Relaxed structures from a DFT study of Sb on Si's site at the extrinsic stacking fault on (111) in Si (Fd-3m)

They can include metastable forms, forms that only their symmetry keeps from distorting, and reference structures, such as a clean host or a free molecule. Many lattices were held, and may come from another functional. Learned potentials proposed many of the starting structures, and made any amorphous part.

A periodic cell with the fault and a point defect at one site (1 Sb and 239 Si atoms, charge +1), relaxed in r2SCAN:
240
Lattice="11.54 -6.6626 0 0 13.3252 0 0 0 31.4439" pbc="T T T"
Si 9.594 -3.324 2.33
Si 3.846 -0.189 2.267
Si 7.698 -0.003 2.326
Si 11.522 0.015 2.33
Si 9.639 3.339 2.33
Si 1.76 3.426 2.268
Si 5.934 3.426 2.268
Si 3.847 6.668 2.326
Si 7.712 6.678 2.33
Si 11.536 6.66 2.327
Si 1.919 9.97 2.33
Si 5.774 9.971 2.33
Si 11.493 -4.452 3.133
Si 7.693 -4.442 3.13
Si 5.802 -1.146 3.133
Si 9.615 -1.11 3.128
Sb 3.847 2.221 3.126
Si 7.74 2.211 3.133
Si 1.909 5.598 3.133
Si 5.785 5.598 3.133
Si 9.619 5.553 3.129
Si 0 8.883 3.13
Si 3.847 8.882 3.128
Si 1.891 12.179 3.133
Si 7.693 -4.442 5.485
Si 11.533 -4.434 5.489
Si 5.767 -1.12 5.489
Si 9.612 -1.108 5.483
Si 7.7 2.228 5.489
Si 1.913 5.554 5.49
Si 5.78 5.554 5.489
Si 9.621 5.555 5.483
Si 0 8.883 5.485
Si 3.846 8.879 5.483
Si 1.926 12.206 5.489
Si 3.847 2.221 5.686
Si 7.695 -2.223 6.275
Si 11.533 -2.217 6.278
Si 1.889 1.091 6.305
Si 5.804 1.091 6.305
Si 9.619 1.11 6.275
Si 7.7 4.446 6.277
Si 11.538 4.44 6.275
Si 3.847 4.482 6.305
Si 1.923 7.776 6.275
Si 5.771 7.776 6.275
Si 9.614 7.772 6.275
Si 3.847 11.097 6.277
Si 9.616 -5.552 8.631
Si 7.693 -2.221 8.631
Si 11.537 -2.219 8.632
Si 9.617 1.111 8.631
Si 7.696 4.444 8.632
Si 1.923 7.774 8.631
Si 5.77 7.774 8.631
Si 0 11.104 8.631
Si 3.846 11.102 8.632
Si 1.912 1.105 8.656
Si 5.781 1.105 8.656
Si 3.847 4.455 8.656
Si 5.771 -3.331 9.415
Si 9.616 -3.332 9.415
Si 3.847 -0.004 9.417
Si 7.704 -0.006 9.427
Si 1.92 3.334 9.418
Si 5.774 3.334 9.418
Si 9.618 3.331 9.415
Si 0 6.664 9.415
Si 3.847 6.675 9.427
Si 7.693 6.664 9.415
Si 11.53 6.657 9.427
Si 1.922 9.994 9.415
Si 5.77 -3.331 11.768
Si 9.616 -3.331 11.768
Si 3.846 -0.001 11.77
Si 7.696 -0.001 11.776
Si 1.922 3.332 11.77
Si 5.771 3.332 11.77
Si 9.617 3.332 11.768
Si -0.001 6.663 11.768
Si 3.846 6.667 11.776
Si 7.694 6.663 11.768
Si 11.536 6.661 11.776
Si 1.923 9.994 11.768
Si 7.693 -4.441 12.554
Si 11.538 -4.441 12.555
Si 1.923 -1.111 12.555
Si 5.771 -1.111 12.554
Si 9.619 -1.111 12.558
Si 3.847 2.221 12.552
Si 7.695 2.222 12.555
Si 1.922 5.554 12.555
Si 5.771 5.554 12.555
Si 9.614 5.551 12.558
Si 0 8.884 12.554
Si 3.847 8.887 12.557
Si 7.693 -4.441 14.927
Si 1.923 -1.111 14.927
Si 5.77 -1.111 14.927
Si 9.617 -1.111 14.929
Si -0.001 2.222 14.927
Si 3.847 2.221 14.925
Si 7.694 2.222 14.927
Si 1.923 5.553 14.927
Si 5.771 5.553 14.927
Si 9.616 5.552 14.929
Si 0 8.884 14.927
Si 3.847 8.885 14.929
Si 5.77 -3.331 15.712
Si 9.616 -3.331 15.713
Si 0 0 15.712
Si 3.846 0 15.71
Si 7.693 0 15.711
Si 1.923 3.331 15.711
Si 5.77 3.332 15.711
Si 9.617 3.331 15.713
Si 0 6.663 15.713
Si 3.846 6.663 15.711
Si 7.693 6.663 15.713
Si 1.923 9.994 15.712
Si 5.771 -3.331 18.062
Si 9.617 -3.331 18.063
Si 0 0 18.062
Si 3.847 0 18.06
Si 7.694 0 18.061
Si 1.924 3.331 18.061
Si 5.771 3.332 18.061
Si 9.617 3.331 18.062
Si 0.001 6.663 18.063
Si 3.847 6.663 18.062
Si 7.694 6.663 18.062
Si 1.924 9.994 18.062
Si 9.617 -5.552 18.846
Si 3.847 -2.22 18.846
Si 7.694 -2.221 18.846
Si 1.924 1.111 18.845
Si 5.77 1.111 18.845
Si 9.617 1.11 18.846
Si 0.001 4.442 18.846
Si 3.847 4.442 18.845
Si 7.693 4.442 18.846
Si 1.924 7.773 18.846
Si 5.77 7.773 18.846
Si 0 11.104 18.846
Si 9.617 -5.553 21.219
Si 3.847 -2.221 21.218
Si 7.695 -2.221 21.218
Si 1.924 1.11 21.217
Si 5.77 1.11 21.217
Si 9.618 1.11 21.218
Si 0.001 4.441 21.219
Si 3.847 4.441 21.217
Si 7.693 4.441 21.219
Si 1.924 7.773 21.218
Si 5.771 7.773 21.218
Si 0 11.104 21.218
Si 5.771 -3.331 22.004
Si 9.618 -3.332 22.004
Si 0.001 0 22.002
Si 3.848 0.001 22.004
Si 7.694 0 22.002
Si 1.925 3.331 22.004
Si 5.77 3.331 22.004
Si 9.617 3.331 22.004
Si 0.001 6.662 22.004
Si 3.847 6.662 22.002
Si 7.693 6.662 22.004
Si 1.924 9.994 22.004
Si 5.771 -3.332 24.356
Si 9.617 -3.332 24.356
Si 0.001 0 24.353
Si 3.847 0 24.356
Si 7.693 0 24.353
Si 1.924 3.331 24.356
Si 5.77 3.331 24.356
Si 9.617 3.33 24.356
Si 0.001 6.662 24.356
Si 3.847 6.661 24.353
Si 7.694 6.662 24.356
Si 1.923 9.993 24.356
Si 7.694 -4.442 25.138
Si 1.924 -1.11 25.136
Si 5.771 -1.11 25.137
Si 9.615 -1.11 25.133
Si 0.001 2.22 25.137
Si 3.847 2.22 25.139
Si 7.694 2.22 25.137
Si 1.925 5.552 25.137
Si 5.77 5.552 25.137
Si 9.619 5.553 25.133
Si 0.001 8.883 25.138
Si 3.847 8.881 25.133
Si 7.694 -4.442 27.492
Si 5.771 -1.112 27.491
Si 9.611 -1.108 27.485
Si -0.001 2.221 27.491
Si 3.847 2.221 27.494
Si 7.695 2.221 27.491
Si 1.923 5.553 27.491
Si 5.771 5.553 27.491
Si 9.622 5.555 27.486
Si 0 8.883 27.492
Si 3.847 8.877 27.485
Si 1.923 12.213 27.491
Si 9.617 -5.552 28.275
Si 7.693 -2.222 28.275
Si 11.534 -2.217 28.262
Si 1.923 1.109 28.273
Si 5.771 1.109 28.273
Si 9.617 1.11 28.275
Si 3.847 4.442 28.273
Si 7.7 4.445 28.262
Si 1.923 7.773 28.275
Si 5.771 7.773 28.275
Si 0.001 11.104 28.275
Si 3.847 11.096 28.262
Si 9.615 -5.551 30.629
Si 7.693 -2.224 30.629
Si 11.522 -2.21 30.612
Si 1.913 1.105 30.629
Si 5.78 1.105 30.629
Si 9.618 1.112 30.629
Si 3.847 4.453 30.629
Si 7.712 4.452 30.612
Si 1.921 7.774 30.629
Si 5.773 7.773 30.629
Si 0.001 11.101 30.629
Si 3.847 11.083 30.612
Si 5.772 -3.334 31.418
Si 9.614 -3.332 31.418
Si 3.847 -0.018 31.374
Si 7.7 -0.005 31.416
Si 1.908 3.34 31.374
Si 5.786 3.34 31.374
Si 9.62 3.33 31.418
Si 0 6.665 31.418
Si 3.847 6.671 31.417
Si 7.695 6.665 31.418
Si 11.534 6.658 31.417
Si 1.922 9.992 31.418

A periodic cell with the fault and a point defect at one site (1 Sb and 239 Si atoms, charge +1), relaxed in r2SCAN:
240
Lattice="11.54 -6.6626 0 0 13.3252 0 0 0 31.4439" pbc="T T T"
Si 5.765 -3.329 2.343
Si 9.606 -3.329 2.35
Si 3.854 0.008 2.35
Si 7.693 0 2.345
Si 1.933 3.334 2.35
Si 5.774 3.334 2.343
Si 9.619 3.322 2.35
Si 0 6.658 2.343
Si 3.847 6.663 2.345
Si 7.686 6.67 2.35
Si 1.92 9.984 2.35
Si 0 0.001 2.549
Si 7.686 -4.437 3.137
Si 5.772 -1.111 3.135
Si 9.616 -1.107 3.135
Si 3.854 2.226 3.137
Si 7.691 2.219 3.135
Si 1.924 5.556 3.135
Si 5.768 5.552 3.135
Si 0 8.875 3.137
Si 3.848 8.882 3.135
Si 1.958 -1.13 3.165
Si 0 2.262 3.166
Si 9.582 5.532 3.166
Si 7.691 -4.441 5.492
Si 1.933 -1.116 5.517
Si 5.771 -1.111 5.491
Si 9.616 -1.109 5.491
Si 0 2.233 5.517
Si 3.848 2.222 5.492
Si 7.692 2.22 5.491
Si 9.606 5.546 5.517
Si 1.923 5.554 5.491
Si 5.768 5.552 5.491
Si -0.001 8.882 5.492
Si 3.847 8.882 5.491
Si 9.613 -5.55 6.28
Si 3.857 -2.227 6.287
Si 7.694 -2.22 6.275
Si 1.927 1.113 6.28
Si 5.77 1.109 6.275
Si 9.615 1.111 6.275
Si 3.845 4.442 6.275
Si 7.682 4.436 6.287
Si 0 4.454 6.287
Si 1.924 7.774 6.275
Si 5.769 7.772 6.275
Si 0 11.1 6.28
Si 9.615 -5.552 8.634
Si 3.851 -2.224 8.639
Si 7.694 -2.221 8.63
Si 1.924 1.11 8.634
Si 5.769 1.109 8.63
Si 9.615 1.111 8.63
Si 0 4.447 8.639
Si 3.845 4.441 8.63
Si 7.688 4.438 8.639
Si 1.924 7.773 8.63
Si 5.77 7.771 8.63
Si -0.001 11.103 8.634
Si 5.774 -3.334 9.416
Si 9.617 -3.331 9.414
Si 0 0 9.413
Si 3.847 -0.001 9.415
Si 7.693 -0.001 9.412
Si 1.923 3.332 9.414
Si 5.765 3.328 9.416
Si 9.615 3.33 9.414
Si 0 6.667 9.415
Si 3.846 6.662 9.412
Si 7.692 6.661 9.414
Si 1.924 9.993 9.415
Si 5.772 -3.334 11.767
Si 9.616 -3.331 11.766
Si 3.847 -0.001 11.766
Si 7.693 -0.001 11.764
Si 1.923 3.331 11.766
Si 5.767 3.329 11.767
Si 9.615 3.33 11.766
Si -0.001 6.665 11.767
Si 3.846 6.662 11.764
Si 7.692 6.661 11.766
Si 1.924 9.993 11.766
Si -0.001 13.324 11.766
Si 9.617 -1.11 12.55
Si 0 2.22 12.55
Si 7.691 2.22 12.55
Si 1.922 5.553 12.55
Si 9.616 5.551 12.55
Si 7.695 -4.443 12.552
Si 1.923 -1.111 12.55
Si 5.77 -1.112 12.55
Si 3.844 2.219 12.552
Si 5.768 5.551 12.55
Si -0.001 8.885 12.552
Si 3.847 8.882 12.55
Si 7.694 -4.442 14.923
Si 1.923 -1.111 14.923
Si 5.77 -1.111 14.922
Si 9.617 -1.111 14.922
Si 0 2.22 14.922
Si 3.846 2.22 14.923
Si 7.693 2.22 14.922
Si 1.923 5.552 14.922
Si 5.77 5.552 14.923
Si 9.616 5.552 14.923
Si 0 8.884 14.923
Si 3.847 8.883 14.923
Si 5.77 -3.332 15.707
Si 9.616 -3.332 15.707
Si 0 -0.001 15.707
Si 3.846 -0.001 15.707
Si 7.693 -0.001 15.707
Si 1.923 3.331 15.707
Si 5.769 3.33 15.707
Si 9.616 3.331 15.707
Si 0 6.662 15.707
Si 3.846 6.662 15.707
Si 7.693 6.662 15.707
Si 1.923 9.993 15.707
Si 5.77 -3.331 18.057
Si 9.616 -3.331 18.056
Si 0.001 0 18.057
Si 3.847 0.001 18.057
Si 7.694 0 18.057
Si 1.925 3.331 18.056
Si 5.771 3.332 18.057
Si 9.618 3.331 18.056
Si 0.001 6.662 18.057
Si 3.847 6.663 18.057
Si 7.694 6.664 18.057
Si 1.923 9.993 18.057
Si 9.617 -5.552 18.841
Si 3.846 -2.22 18.839
Si 7.693 -2.221 18.841
Si 1.924 1.11 18.841
Si 5.771 1.111 18.841
Si 9.617 1.11 18.841
Si 0 4.44 18.839
Si 3.847 4.442 18.841
Si 7.695 4.442 18.839
Si 1.924 7.773 18.841
Si 5.77 7.773 18.841
Si 0 11.104 18.841
Si 9.618 -5.552 21.214
Si 3.845 -2.219 21.211
Si 7.693 -2.22 21.213
Si 1.924 1.111 21.214
Si 5.772 1.111 21.213
Si 9.618 1.11 21.213
Si 0.001 4.439 21.211
Si 3.849 4.442 21.213
Si 7.697 4.443 21.211
Si 1.924 7.772 21.213
Si 5.77 7.774 21.214
Si 0.001 11.105 21.214
Si 5.768 -3.329 21.996
Si 9.617 -3.331 21.998
Si 0.001 0 22
Si 3.848 0.001 21.998
Si 7.695 0 21.999
Si 1.925 3.332 21.998
Si 5.774 3.333 21.996
Si 9.618 3.331 21.998
Si 0.001 6.659 21.995
Si 3.848 6.663 22
Si 7.694 6.663 21.998
Si 1.924 9.994 21.998
Si 5.765 -3.327 24.346
Si 5.778 3.336 24.346
Si 0.001 6.656 24.346
Si 9.617 -3.33 24.35
Si 0.001 0.001 24.354
Si 3.849 0.001 24.35
Si 7.694 0 24.351
Si 1.926 3.333 24.35
Si 9.618 3.33 24.35
Si 3.848 6.663 24.352
Si 7.694 6.664 24.35
Si 1.924 9.993 24.35
Si 7.687 -4.437 25.122
Si 1.925 -1.111 25.133
Si 5.771 -1.109 25.134
Si 9.617 -1.111 25.134
Si 0.001 2.222 25.133
Si 3.855 2.226 25.122
Si 7.696 2.221 25.134
Si 1.926 5.552 25.134
Si 5.772 5.554 25.134
Si 9.617 5.552 25.133
Si 0.001 8.876 25.122
Si 3.847 8.884 25.134
Si 7.676 -4.431 27.472
Si 1.933 -1.115 27.489
Si 5.771 -1.107 27.489
Si 9.615 -1.111 27.489
Si 0.001 2.233 27.489
Si 3.866 2.233 27.472
Si 7.696 2.22 27.489
Si 9.608 5.548 27.489
Si 1.926 5.552 27.489
Si 5.771 5.555 27.489
Si 0 8.863 27.472
Si 3.845 8.882 27.489
Si 9.602 -5.542 28.233
Si 1.939 1.12 28.234
Si 0.001 11.088 28.234
Si 3.853 -2.224 28.276
Si 7.692 -2.217 28.276
Si 5.775 1.111 28.277
Si 9.615 1.107 28.276
Si 3.85 4.446 28.276
Si 7.688 4.439 28.276
Si 0.001 4.45 28.276
Si 1.926 7.77 28.277
Si 5.767 7.774 28.276
Si 9.453 -5.457 30.57
Si 3.85 -2.222 30.63
Si 7.675 -2.206 30.633
Si 5.792 1.119 30.633
Si 9.613 1.087 30.632
Si 2.088 1.206 30.572
Si 0 4.446 30.629
Si 7.691 4.44 30.629
Si 3.866 4.457 30.632
Si 1.928 7.75 30.633
Si 5.748 7.782 30.633
Si 0.001 10.915 30.572
Si 5.768 -3.329 31.433
Si 9.602 -3.285 31.437
Sb 0 0.001 31.432
Si 3.894 -0.009 31.438
Si 7.693 0 31.434
Si 5.773 3.333 31.433
Si 9.585 3.296 31.438
Si 1.939 3.378 31.438
Si 0 6.661 31.433
Si 3.848 6.663 31.434
Si 7.647 6.654 31.437
Si 1.956 9.958 31.438
